Relaxed structures: Im-3m Li(110) on P-6m2 ZrTe(10-11)

13 cells of Li(110) on 6 of ZrTe(10-11), with [3-3-1] along [01-1-1]; the film is strained by +3.3% and +0.5% in the plane and −2.0% along its normal. The learned potential PET-MAD placed the film on the substrate, for up to three pairs of terminations. DFT then relaxed up to 6 Å on each side of the interface, with the rest of the substrate held and the rest of the film rigid, and the same atoms of each slab alone.

The interface (Li65Te30Zr30), relaxed in r2SCAN+rVV10:
125
Lattice="-5.6781 5.0745 0 -11.3561 -10.149 0 0 0 35.84" pbc="T T F"
Te -13.251 -6.232 6.992
Te -9.466 -6.232 6.992
Te -11.359 -1.157 6.992
Te -7.573 -1.157 6.992
Te -3.788 -1.157 6.992
Te -5.681 3.917 6.992
Zr -11.356 -8.299 7.742
Zr -13.249 -3.225 7.742
Zr -9.464 -3.225 7.742
Zr -5.678 -3.225 7.742
Zr -7.571 1.85 7.742
Zr -3.785 1.85 7.742
Te -15.141 -4.195 9.665
Te -11.355 -4.195 9.665
Te -7.57 -4.195 9.665
Te -9.463 0.879 9.665
Te -5.677 0.879 9.665
Te -1.892 0.879 9.665
Zr -13.248 -6.392 9.978
Zr -9.463 -6.392 9.978
Zr -11.355 -1.317 9.978
Zr -7.57 -1.317 9.978
Zr -3.784 -1.317 9.978
Zr -5.677 3.757 9.978
Te -11.356 -7.126 12.14
Te -13.249 -2.051 12.14
Te -9.463 -2.051 12.14
Te -5.678 -2.051 12.14
Te -7.571 3.023 12.14
Te -3.785 3.023 12.14
Zr -15.142 -4.236 12.557
Zr -11.356 -4.236 12.557
Zr -7.571 -4.236 12.557
Zr -9.463 0.839 12.557
Zr -5.678 0.839 12.557
Zr -1.893 0.839 12.557
Te -11.359 -10.099 14.61
Te -13.248 -5.027 14.601
Te -9.458 -5.025 14.599
Te -5.671 -5.019 14.599
Te -7.569 0.056 14.611
Te -3.789 0.055 14.603
Zr -11.356 -7.215 15.102
Zr -13.235 -2.142 15.096
Zr -9.455 -2.141 15.103
Zr -5.674 -2.138 15.112
Zr -7.586 2.94 15.11
Zr -3.796 2.932 15.114
Te -9.45 -8.022 17.225
Te -11.341 -2.95 17.248
Te -13.255 -8.024 17.251
Te -7.563 -2.938 17.273
Te -3.792 -2.921 17.315
Te -5.718 2.149 17.282
Zr -13.242 -5.142 17.43
Zr -9.457 -5.147 17.423
Zr -11.354 -0.071 17.416
Zr -7.59 -0.063 17.443
Zr -3.814 -0.051 17.426
Zr -5.684 5.017 17.449
Li -11.319 -7.129 18.948
Li -3.777 3.042 18.941
Li -13.196 -2.052 18.968
Li -9.461 -2.077 19.029
Li -5.712 -2.045 19.12
Li -7.649 3.086 19.244
Li -11.344 -4.184 19.682
Li -7.617 -4.226 19.66
Li -15.039 -4.024 19.666
Li -9.583 0.816 19.673
Li -5.67 0.957 19.68
Li -1.888 0.989 19.707
Li -13.1 -5.876 20.908
Li -5.151 4.462 20.992
Li -9.3 -5.995 21.066
Li -11.37 -0.938 21.211
Li -7.842 -0.785 21.26
Li -4.801 -0.672 21.627
Li -11.291 -8.024 21.854
Li -9.827 -3.398 21.886
Li -13.354 -3.256 21.863
Li -3.482 2.207 21.897
Li -6.62 -3.422 22.015
Li -2.052 -0.379 22.006
Li -3.665 -3.257 22.114
Li -6.512 2.029 22.052
Li -12.497 -8.743 24.275
Li -9.44 -8.352 24.275
Li -13.808 -6.01 24.275
Li -10.75 -5.62 24.275
Li -7.693 -5.229 24.275
Li -12.061 -2.887 24.275
Li -9.003 -2.497 24.275
Li -5.946 -2.107 24.275
Li -2.888 -1.716 24.275
Li -10.313 0.235 24.275
Li -7.256 0.626 24.275
Li -4.199 1.016 24.275
Li -5.509 3.748 24.275
Li -11.622 -7.177 26.656
Li -8.564 -6.787 26.656
Li -15.989 -4.835 26.656
Li -12.932 -4.445 26.656
Li -9.874 -4.054 26.656
Li -6.817 -3.664 26.656
Li -3.76 -3.274 26.656
Li -11.185 -1.322 26.656
Li -8.127 -0.932 26.656
Li -5.07 -0.541 26.656
Li -2.013 -0.151 26.656
Li -6.38 2.191 26.656
Li -3.323 2.582 26.656
Li -12.509 -8.726 28.986
Li -9.451 -8.335 28.986
Li -13.819 -5.993 28.986
Li -10.762 -5.603 28.986
Li -7.704 -5.212 28.986
Li -12.072 -2.87 28.986
Li -9.015 -2.48 28.986
Li -5.957 -2.09 28.986
Li -2.9 -1.699 28.986
Li -10.325 0.253 28.986
Li -7.268 0.643 28.986
Li -4.21 1.033 28.986
Li -5.521 3.766 28.986

The strained slab of Im-3m Li(110) alone (Li65), relaxed in r2SCAN+rVV10:
65
Lattice="-5.6781 5.0745 0 -11.3561 -10.149 0 0 0 23.04" pbc="T T F"
Li -12.577 -8.637 6.812
Li -9.519 -8.246 6.812
Li -13.887 -5.904 6.812
Li -10.829 -5.514 6.812
Li -7.772 -5.124 6.812
Li -12.14 -2.781 6.812
Li -9.082 -2.391 6.812
Li -6.025 -2.001 6.812
Li -2.967 -1.61 6.812
Li -10.393 0.341 6.812
Li -7.335 0.732 6.812
Li -4.278 1.122 6.812
Li -5.588 3.854 6.812
Li -11.69 -7.088 9.141
Li -8.633 -6.698 9.141
Li -16.058 -4.746 9.141
Li -13.001 -4.356 9.141
Li -9.943 -3.965 9.141
Li -6.886 -3.575 9.141
Li -3.828 -3.185 9.141
Li -11.253 -1.233 9.141
Li -8.196 -0.842 9.141
Li -5.139 -0.452 9.141
Li -2.081 -0.062 9.141
Li -6.449 2.28 9.141
Li -3.392 2.671 9.141
Li -12.564 -8.655 11.517
Li -9.506 -8.265 11.517
Li -13.874 -5.923 11.517
Li -10.817 -5.533 11.517
Li -7.759 -5.142 11.517
Li -12.127 -2.8 11.517
Li -9.07 -2.41 11.517
Li -6.012 -2.019 11.517
Li -2.955 -1.629 11.517
Li -10.38 0.323 11.517
Li -7.323 0.713 11.517
Li -4.265 1.103 11.517
Li -5.575 3.836 11.517
Li -11.688 -7.09 13.898
Li -8.631 -6.699 13.898
Li -16.056 -4.748 13.898
Li -12.998 -4.357 13.898
Li -9.941 -3.967 13.898
Li -6.884 -3.577 13.898
Li -3.826 -3.186 13.898
Li -11.251 -1.235 13.898
Li -8.194 -0.844 13.898
Li -5.136 -0.454 13.898
Li -2.079 -0.063 13.898
Li -6.447 2.279 13.898
Li -3.389 2.669 13.898
Li -12.575 -8.638 16.228
Li -9.518 -8.248 16.228
Li -13.886 -5.906 16.228
Li -10.828 -5.515 16.228
Li -7.771 -5.125 16.228
Li -12.139 -2.783 16.228
Li -9.081 -2.393 16.228
Li -6.024 -2.002 16.228
Li -2.966 -1.612 16.228
Li -10.392 0.34 16.228
Li -7.334 0.73 16.228
Li -4.277 1.121 16.228
Li -5.587 3.853 16.228
